Relaxed crystal structures

Be7AlAsTe7 (Pmm2), relaxed in r2SCAN+rVV10:
{"group": "Pmm2", "cell": {"a": 3.991, "b": 15.946, "c": 5.647}, "sites": [["Al", "1a", 0, 0, 0.03], ["As", "1c", 0.5, 0, 0.2726], ["Be", "2h", 0.5, 0.1191, 0.4798], ["Te", "2g", 0, 0.1289, 0.7335], ["Be", "2g", 0, 0.2519, -0.0097], ["Te", "2h", 0.5, 0.2489, 0.2392], ["Be", "2h", 0.5, 0.3745, 0.4885], ["Te", "2g", 0, 0.3756, 0.7384], ["Be", "1b", 0, 0.5, -0.0108], ["Te", "1d", 0.5, 0.5, 0.2388]]}

Mg7AlSbTe7 (Pmm2), relaxed in r2SCAN+rVV10:
{"group": "Pmm2", "cell": {"a": 4.497, "b": 18.128, "c": 6.445}, "sites": [["Al", "1a", 0, 0, 0], ["Sb", "1c", 0.5, 0, 0.2201], ["Mg", "2h", 0.5, 0.1192, 0.4887], ["Te", "2g", 0, 0.1195, 0.7524], ["Mg", "2g", 0, 0.2463, 0.0062], ["Te", "2h", 0.5, 0.2494, 0.2589], ["Mg", "2h", 0.5, 0.3747, 0.5066], ["Te", "2g", 0, 0.3731, 0.7599], ["Mg", "1b", 0, 0.5, 0.0052], ["Te", "1d", 0.5, 0.5, 0.2584]]}

Mg5Zn2AlSbTe7 (Pmm2), relaxed in r2SCAN+rVV10:
{"group": "Pmm2", "cell": {"a": 4.45, "b": 18.022, "c": 6.276}, "sites": [["Al", "1a", 0, 0, 0], ["Sb", "1c", 0.5, 0, 0.2357], ["Zn", "2h", 0.5, 0.1135, 0.4912], ["Te", "2g", 0, 0.1171, 0.7393], ["Mg", "2g", 0, 0.2404, 1.0149], ["Te", "2h", 0.5, 0.2408, 0.2768], ["Mg", "2h", 0.5, 0.3705, 0.5166], ["Te", "2g", 0, 0.3704, 0.7771], ["Mg", "1b", 0, 0.5, 0.0167], ["Te", "1d", 0.5, 0.5, 0.2768]]}

Mg6ZnAlSbTe7 (Pm), relaxed in r2SCAN+rVV10:
{"group": "Pm", "cell": {"a": 18.082, "b": 4.473, "c": 6.359, "beta": 90.03}, "sites": [["Al", "1a", 0, 0, 0], ["Sb", "1b", -0.0012, 0.5, 0.228], ["Zn", "1b", 0.1106, 0.5, 0.4846], ["Te", "1a", 0.1136, 0, 0.7303], ["Mg", "1a", 0.2353, 0, 0.0091], ["Te", "1b", 0.2367, 0.5, 0.2683], ["Mg", "1b", 0.3641, 0.5, 0.5122], ["Te", "1a", 0.3643, 0, 0.7694], ["Mg", "1a", 0.4923, 0, 0.0123], ["Te", "1b", 0.4918, 0.5, 0.2687], ["Mg", "1b", 0.6187, 0.5, 0.5136], ["Te", "1a", 0.6207, 0, 0.7701], ["Mg", "1a", 0.7486, 0, 0.0141], ["Te", "1b", 0.7461, 0.5, 0.2701], ["Mg", "1b", 0.8779, 0.5, 0.4965], ["Te", "1a", 0.8769, 0, 0.7634]]}

Mg6ZnAlSbTe7 (Pma2), relaxed in r2SCAN+rVV10:
{"group": "Pma2", "cell": {"a": 8.964, "b": 18.07, "c": 6.35}, "sites": [["Al", "2a", 0, 0, 0], ["Sb", "2c", 0.25, -0.0002, 0.2282], ["Zn", "2c", 0.25, 0.1128, 0.4828], ["Mg", "2c", 0.25, 0.8801, 0.4981], ["Te", "4d", 0.0101, 0.1182, 0.7455], ["Mg", "4d", 0.0047, 0.2433, 0.0108], ["Te", "2c", 0.25, 0.2419, 0.2767], ["Te", "2c", 0.25, 0.7518, 0.2584], ["Mg", "2c", 0.25, 0.3715, 0.5122], ["Mg", "2c", 0.25, 0.6264, 0.5109], ["Te", "4d", 0.0002, 0.3717, 0.768], ["Mg", "2b", 0, 0.5, 0.0109], ["Te", "2c", 0.25, 0.4987, 0.267]]}

AgMg2AlTe4 (I-42m), relaxed in r2SCAN+rVV10:
{"group": "I-42m", "cell": {"a": 6.401, "c": 12.422}, "sites": [["Ag", "2a", 0, 0, 0], ["Al", "2b", 0, 0, 0.5], ["Mg", "4d", 0, 0.5, 0.25], ["Te", "8i", 0.2622, 0.2622, 0.1206]]}

Mg6ZnAlSbTe7 (Pmn21), relaxed in r2SCAN+rVV10:
{"group": "Pmn2_1", "cell": {"a": 4.485, "b": 36.27, "c": 6.317}, "sites": [["Al", "2a", 0, 0.0282, 0], ["Sb", "2a", 0, 0.9701, 0.7399], ["Zn", "2a", 0, 0.9144, 1.003], ["Te", "2a", 0, 0.0878, 0.7482], ["Mg", "2a", 0, 0.1486, 0.0249], ["Te", "2a", 0, 0.8516, 0.784], ["Mg", "2a", 0, 0.7875, 0.0266], ["Te", "2a", 0, 0.2127, 0.7837], ["Mg", "2a", 0, 0.2766, 0.0269], ["Te", "2a", 0, 0.7236, 0.7837], ["Mg", "2a", 0, 0.6597, 0.0268], ["Te", "2a", 0, 0.3404, 0.7835], ["Mg", "2a", 0, 0.4042, 0.0268], ["Te", "2a", 0, 0.5958, 0.7835], ["Mg", "2a", 0, 0.5319, 0.0268], ["Te", "2a", 0, 0.4681, 0.7835]]}

Mg6ZnAlSbTe7 (Pmn21), relaxed in r2SCAN+rVV10:
{"group": "Pmn2_1", "cell": {"a": 4.476, "b": 31.355, "c": 7.329}, "sites": [["Al", "2a", 0, 0.0179, 0.003], ["Sb", "2a", 0, 0.0188, 0.3722], ["Zn", "2a", 0, 0.096, 0.5039], ["Te", "2a", 0, 0.0978, 0.8755], ["Mg", "2a", 0, 0.8615, 0.5232], ["Te", "2a", 0, 0.8624, 0.903], ["Mg", "2a", 0, 0.7777, 0.0198], ["Te", "2a", 0, 0.7778, 0.3991], ["Mg", "2a", 0, 0.2658, 0.0211], ["Te", "2a", 0, 0.2664, 0.3997], ["Mg", "2a", 0, 0.3506, 0.5205], ["Te", "2a", 0, 0.3498, 0.8992], ["Mg", "2a", 0, 0.6065, 0.5208], ["Te", "2a", 0, 0.6055, 0.8995], ["Mg", "2a", 0, 0.5214, 0.0207], ["Te", "2a", 0, 0.5224, 0.3994]]}
